Relaxed structures from a DFT study of Na on In's site in In2O3 (Ia-3)

They can include metastable forms and reference structures, such as a clean host or a free molecule. Learned potentials proposed many of the starting structures, and made any amorphous part.

A periodic cell (In63NaO96, charge -2), relaxed in r2SCAN:
160
Lattice="-10.1569 0 10.1569 -10.1569 0 -10.1569 0 -10.1569 -10.1569" pbc="T T T"
In -10.521 -10.129 -17.759
O -8.912 -9.038 -16.821
O -11.611 -9.034 -16.25
In -10.186 -7.603 -15.598
In -7.621 -9.798 -15.247
O -13.681 -8.961 -14.108
O -9.033 -8.573 -14.043
O -11.276 -6.665 -13.989
O -6.274 -9.043 -13.67
In -14.894 -10.153 -12.702
In -9.813 -10.147 -12.713
In -4.72 -10.145 -12.693
In -12.703 -7.618 -12.692
In -7.618 -7.618 -12.696
In -10.516 -5.09 -12.698
O -11.359 -9.048 -11.723
O -8.963 -6.193 -11.722
O -3.96 -8.57 -11.402
O -11.272 -3.513 -11.351
O -8.599 -8.964 -11.282
O -14.126 -8.589 -11.345
O -6.204 -6.663 -11.348
O -11.733 -6.281 -11.246
In -10.162 -7.618 -10.503
In -12.7 -9.811 -10.158
In -12.697 -4.732 -10.152
In -2.525 -9.794 -10.128
In -7.615 -5.437 -10.145
In -15.237 -7.614 -9.811
In -5.051 -7.633 -9.793
In -10.169 -2.536 -9.797
O -3.625 -6.202 -9.141
O -16.803 -8.956 -9.048
O -6.704 -8.959 -9.041
O -1.016 -8.703 -9.033
O -11.277 -8.587 -8.959
O -9.069 -6.654 -8.953
O -13.667 -6.276 -9.036
O -8.592 -3.884 -9.042
O -14.127 -3.512 -8.955
O -11.744 -1.246 -9.038
O -3.956 -9.142 -8.703
O -14.038 -9.037 -8.587
O -16.425 -6.189 -8.589
O -6.325 -6.197 -8.57
O -11.361 -3.989 -8.581
O -8.966 -1.125 -8.572
In -15.583 -10.152 -7.617
In -5.412 -10.155 -7.637
In -17.772 -7.612 -7.618
In -12.697 -7.618 -7.617
In -7.622 -7.624 -7.616
Na -2.54 -7.618 -7.617
In -14.891 -5.077 -7.614
In -9.811 -5.083 -7.617
In -4.716 -5.107 -7.632
In -12.698 -2.543 -7.611
In -7.618 -2.539 -7.617
O -6.27 -3.953 -6.662
O -8.969 -9.047 -6.645
O -11.355 -6.198 -6.647
O -16.425 -3.958 -6.646
O -14.04 -1.127 -6.633
O -1.124 -6.093 -6.532
O -16.325 -8.582 -6.281
O -6.206 -8.601 -6.274
O -14.116 -6.648 -6.276
O -9.032 -3.52 -6.271
O -11.273 -1.625 -6.276
O -11.727 -8.959 -6.198
O -4.064 -6.532 -6.201
O -18.689 -6.276 -6.194
O -8.591 -6.28 -6.186
O -13.668 -3.89 -6.188
O -3.492 -3.833 -6.196
O -6.644 -1.194 -6.192
In -10.156 -7.621 -5.423
In -15.232 -2.533 -5.42
In -5.067 -2.542 -5.437
In -7.612 -9.815 -5.082
In -12.693 -5.424 -5.077
In -2.555 -5.442 -5.106
In -17.769 -4.734 -5.076
In -7.601 -4.734 -5.088
In -12.677 -0.332 -5.08
In -15.232 -7.618 -4.731
In -5.078 -7.598 -4.745
In -10.156 -2.545 -4.733
O -13.661 -8.954 -3.989
O -16.794 -6.272 -3.953
O -11.726 -3.889 -3.958
O -1.585 -3.887 -3.953
O -8.582 -1.194 -3.968
O -9.038 -8.589 -3.889
O -11.268 -6.646 -3.89
O -6.665 -6.267 -3.945
O -16.351 -3.507 -3.877
O -6.189 -3.503 -3.884
O -14.115 -1.569 -3.878
O -3.965 -1.566 -3.883
O -6.279 -9.035 -3.509
O -14.035 -6.187 -3.511
O -3.882 -6.194 -3.453
O -19.12 -3.969 -3.503
O -8.956 -3.963 -3.506
O -11.347 -1.133 -3.492
In -12.691 -7.617 -2.542
In -7.618 -7.618 -2.539
In -15.58 -5.089 -2.521
In -10.499 -5.082 -2.532
In -5.424 -5.077 -2.532
In -17.78 -2.544 -2.534
In -12.697 -2.539 -2.539
In -7.613 -2.534 -2.544
In -2.54 -2.539 -2.539
O -11.355 -9.041 -1.624
O -8.958 -6.2 -1.569
O -3.886 -3.953 -1.558
O -14.047 -3.946 -1.585
O -16.437 -1.115 -1.571
O -6.273 -1.109 -1.575
O -6.199 -6.646 -1.189
O -11.279 -3.509 -1.199
O -19.205 -1.575 -1.194
O -9.042 -1.572 -1.201
O -8.572 -8.968 -1.132
O -11.713 -6.274 -1.126
O -16.811 -3.884 -1.109
O -6.651 -3.877 -1.115
O -13.668 -1.189 -1.119
O -3.495 -1.192 -1.124
In -10.159 -7.637 -0.332
In -15.238 -2.533 -0.344
In -5.069 -2.522 -0.344
In -7.625 -5.42 0.004
In -12.716 -4.746 0.002
In -17.793 -0.344 0.011
In -7.624 -0.345 -0.001
In -10.161 -2.546 0.342
O -8.588 -3.879 1.122
O -11.725 -1.188 1.111
O -9.031 -6.634 1.196
O -14.12 -3.454 1.198
O -16.362 -1.558 1.194
O -6.212 -1.586 1.19
O -11.353 -3.952 1.556
O -8.968 -1.12 1.568
In -12.696 -2.536 2.534
In -7.618 -2.539 2.54
In -10.503 -0.001 2.536
In -9.825 -5.08 2.559
O -14.033 -1.089 3.504
O -9.025 -3.493 3.89
O -11.266 -1.567 3.877
O -6.648 -1.199 3.957
In -12.697 -0.346 5.075
In -10.168 -2.557 5.423
O -8.586 -1.201 6.195
O -11.351 -1.126 6.637
In -9.813 -0.002 7.612
